Relaxed structures: P63/mmc InGaO3(0001) on Fm-3m LuN(100)

6 cells of InGaO3(0001) on 5 of LuN(100), with [2-1-10] along [011]; the film is strained by +0.4% and −3.4% in the plane and +1.4% along its normal. The learned potential PET-MAD placed the film on the substrate, for up to three pairs of terminations. DFT then relaxed up to 6 Å on each side of the interface, with the rest of the substrate held and the rest of the film rigid, and the same atoms of each slab alone.

The interface (18 Ga, 18 In, 50 Lu, 50 N and 54 O atoms), relaxed in r2SCAN+rVV10:
190
Lattice="3.3346 0 0 0 16.673 0 0 0 56" pbc="T T F"
N 0.001 0.001 6.886
Lu 1.668 1.668 6.886
N 0.001 3.335 6.886
Lu 1.668 5.002 6.886
N 0.001 6.67 6.886
Lu 1.668 8.337 6.886
N 0.001 10.004 6.886
Lu 1.668 11.672 6.886
N 0.001 13.339 6.886
Lu 1.668 15.006 6.886
Lu 0.002 -0.001 9.186
N 1.667 1.67 9.167
Lu 0.002 3.334 9.186
N 1.667 5.004 9.167
Lu 0.002 6.668 9.186
N 1.667 8.339 9.167
Lu 0.002 10.003 9.186
N 1.667 11.673 9.167
Lu 0.002 13.337 9.186
N 1.667 15.008 9.167
N 0 0 11.527
Lu 1.667 1.667 11.527
N 0 3.335 11.527
Lu 1.667 5.002 11.527
N 0 6.669 11.527
Lu 1.667 8.337 11.527
N 0 10.004 11.527
Lu 1.667 11.671 11.527
N 0 13.338 11.527
Lu 1.667 15.006 11.527
Lu 0 0 13.885
N 1.667 1.667 13.885
Lu 0 3.335 13.885
N 1.667 5.002 13.885
Lu 0 6.669 13.885
N 1.667 8.337 13.885
Lu 0 10.004 13.885
N 1.667 11.671 13.885
Lu 0 13.338 13.885
N 1.667 15.006 13.885
N 0 0 16.243
Lu 1.667 1.667 16.243
N 0 3.335 16.243
Lu 1.667 5.002 16.243
N 0 6.669 16.243
Lu 1.667 8.337 16.243
N 0 10.004 16.243
Lu 1.667 11.671 16.243
N 0 13.338 16.243
Lu 1.667 15.006 16.243
Lu 0 0 18.601
N 1.667 1.667 18.601
Lu 0 3.335 18.601
N 1.667 5.002 18.601
Lu 0 6.669 18.601
N 1.667 8.337 18.601
Lu 0 10.004 18.601
N 1.667 11.671 18.601
Lu 0 13.338 18.601
N 1.667 15.006 18.601
N 0 0 20.959
Lu 1.667 1.667 20.959
N 0 3.335 20.959
Lu 1.667 5.002 20.959
N 0 6.669 20.959
Lu 1.667 8.337 20.959
N 0 10.004 20.959
Lu 1.667 11.671 20.959
N 0 13.338 20.959
Lu 1.667 15.006 20.959
Lu 0 0 23.317
N 1.667 1.667 23.317
Lu 0 3.335 23.317
N 1.667 5.002 23.317
Lu 0 6.669 23.317
N 1.667 8.337 23.317
Lu 0 10.004 23.317
N 1.667 11.671 23.317
Lu 0 13.338 23.317
N 1.667 15.006 23.317
N 3.332 10.007 25.638
N 3.324 13.341 25.642
Lu 1.655 15.002 25.637
N 3.328 0.011 25.657
Lu 1.671 1.634 25.681
N 0.014 3.366 25.714
Lu 1.683 4.987 25.714
N 0.011 6.656 25.733
Lu 1.67 8.385 25.669
Lu 1.66 11.701 25.658
N 1.626 15.021 27.82
N 1.689 1.628 27.95
N 1.678 8.352 27.93
N 1.651 11.729 27.929
Lu 0.02 6.795 27.982
Lu 3.324 10.1 28.003
Lu 3.31 13.383 28.005
Lu 3.304 16.569 28.024
Lu 0.039 3.154 28.076
N 1.728 5.097 28.191
O 3.226 14.849 29.935
Ga 1.789 4.649 30.116
O 3.29 9.627 30.111
O 0.124 3.82 30.158
Ga 1.625 9.294 30.803
Ga 1.552 14.795 30.767
O 1.953 5.081 32.009
O 0.844 8.001 32.028
O 0.719 13.473 32.081
O 1.982 15.954 32.209
O 0.384 2.122 32.256
O 2.029 10.474 32.298
In 0.353 4.012 33.138
In 2.047 1.309 33.2
In 2.087 6.814 33.241
In 2.171 12.416 33.176
In 0.411 9.637 33.474
In 0.389 15.195 33.471
O 2.045 3.25 34.335
O 0.392 5.963 34.265
O 0.437 11.575 34.337
O 0.381 0.387 34.386
O 2.114 8.664 34.405
O 2.099 14.212 34.396
Ga 0.412 0.36 36.329
O 2.079 1.257 36.331
Ga 2.079 3.138 36.329
O 0.412 4.036 36.331
Ga 0.412 5.917 36.329
O 2.079 6.815 36.331
Ga 2.079 8.696 36.329
O 0.412 9.594 36.331
Ga 0.412 11.475 36.329
O 2.079 12.372 36.331
Ga 2.079 14.254 36.329
O 0.412 15.151 36.331
O 0.411 0.385 38.299
O 2.078 3.164 38.299
O 0.411 5.942 38.299
O 2.078 8.721 38.299
O 0.411 11.5 38.299
O 2.078 14.279 38.299
In 2.078 1.295 39.38
In 0.411 4.074 39.38
In 2.078 6.853 39.38
In 0.411 9.632 39.38
In 2.078 12.411 39.38
In 0.411 15.189 39.38
O 0.411 2.206 40.459
O 2.079 4.985 40.459
O 0.411 7.764 40.459
O 2.079 10.542 40.459
O 0.411 13.321 40.459
O 2.079 16.1 40.459
O 2.077 1.338 42.429
Ga 0.41 2.235 42.43
O 0.41 4.117 42.429
Ga 2.077 5.014 42.43
O 2.077 6.896 42.429
Ga 0.41 7.793 42.43
O 0.41 9.675 42.429
Ga 2.077 10.572 42.43
O 2.077 12.453 42.429
Ga 0.41 13.351 42.43
O 0.41 15.232 42.429
Ga 2.077 16.13 42.43
O 0.407 2.197 44.36
O 2.075 4.987 44.433
O 0.407 7.755 44.36
O 2.075 10.545 44.433
O 0.407 13.313 44.36
O 2.075 16.103 44.433
In 2.074 1.325 45.387
In 2.074 6.882 45.387
In 2.074 12.44 45.387
In 0.408 4.028 45.559
In 0.408 9.585 45.559
In 0.408 15.143 45.559
O 2.076 3.104 46.536
O 2.076 8.662 46.536
O 2.076 14.22 46.536
O 0.406 0.424 46.601
O 0.406 5.981 46.601
O 0.406 11.539 46.601
Ga 0.403 0.818 48.38
Ga 0.403 6.376 48.38
Ga 0.403 11.934 48.38
O 2.07 0.882 49.075
O 2.07 6.44 49.075
O 2.07 11.997 49.075

The strained slab of P63/mmc InGaO3(0001) alone (18 Ga, 18 In and 54 O atoms), relaxed in r2SCAN+rVV10:
90
Lattice="3.3346 0 0 0 16.673 0 0 0 33.6" pbc="T T F"
O 0.415 4.48 7.13
O 0.415 10.037 7.13
O 0.415 15.595 7.13
Ga 2.082 4.535 7.819
Ga 2.082 10.092 7.819
Ga 2.083 15.65 7.819
O 0.416 2.332 9.631
O 2.083 5.004 9.577
O 0.416 7.89 9.631
O 2.083 10.561 9.577
O 0.416 13.447 9.631
O 2.083 16.119 9.577
In 2.083 1.4 10.613
In 2.083 6.958 10.613
In 2.083 12.516 10.613
In 0.416 4.106 10.799
In 0.416 9.664 10.799
In 0.416 15.221 10.799
O 0.416 0.446 11.745
O 0.416 6.004 11.745
O 0.416 11.562 11.745
O 2.083 3.227 11.819
O 2.083 8.785 11.819
O 2.083 14.342 11.819
Ga 0.416 0.407 13.75
O 2.083 1.304 13.751
Ga 2.083 3.186 13.75
O 0.415 4.083 13.751
Ga 0.416 5.964 13.75
O 2.083 6.862 13.751
Ga 2.083 8.743 13.75
O 0.415 9.641 13.751
Ga 0.416 11.522 13.75
O 2.083 12.419 13.751
Ga 2.083 14.301 13.75
O 0.415 15.198 13.751
O 0.414 0.432 15.719
O 2.082 3.211 15.719
O 0.414 5.99 15.719
O 2.082 8.768 15.719
O 0.414 11.547 15.719
O 2.082 14.326 15.719
In 2.082 1.342 16.8
In 0.415 4.121 16.8
In 2.082 6.9 16.8
In 0.415 9.679 16.8
In 2.082 12.458 16.8
In 0.415 15.236 16.8
O 0.415 2.253 17.88
O 2.083 5.032 17.88
O 0.415 7.811 17.88
O 2.083 10.589 17.88
O 0.415 13.368 17.88
O 2.083 16.147 17.88
O 2.081 1.385 19.85
O 0.414 4.164 19.85
O 2.081 6.943 19.85
O 0.414 9.722 19.85
O 2.081 12.501 19.85
O 0.414 15.279 19.85
Ga 0.414 2.283 19.85
Ga 2.081 5.061 19.85
Ga 0.414 7.84 19.85
Ga 2.081 10.619 19.85
Ga 0.414 13.398 19.85
Ga 2.081 16.177 19.85
O 0.411 2.244 21.781
O 0.411 7.802 21.781
O 0.411 13.36 21.781
O 2.078 5.035 21.854
O 2.078 10.592 21.854
O 2.078 16.15 21.854
In 2.078 1.372 22.808
In 2.078 6.929 22.808
In 2.078 12.487 22.808
In 0.412 4.075 22.979
In 0.412 9.632 22.979
In 0.412 15.19 22.979
O 0.41 0.471 24.022
O 2.08 3.151 23.956
O 0.41 6.028 24.022
O 2.08 8.709 23.956
O 0.41 11.586 24.022
O 2.08 14.267 23.956
Ga 0.407 0.865 25.801
Ga 0.407 6.423 25.801
Ga 0.407 11.981 25.801
O 2.074 0.929 26.496
O 2.074 6.487 26.496
O 2.074 12.044 26.496
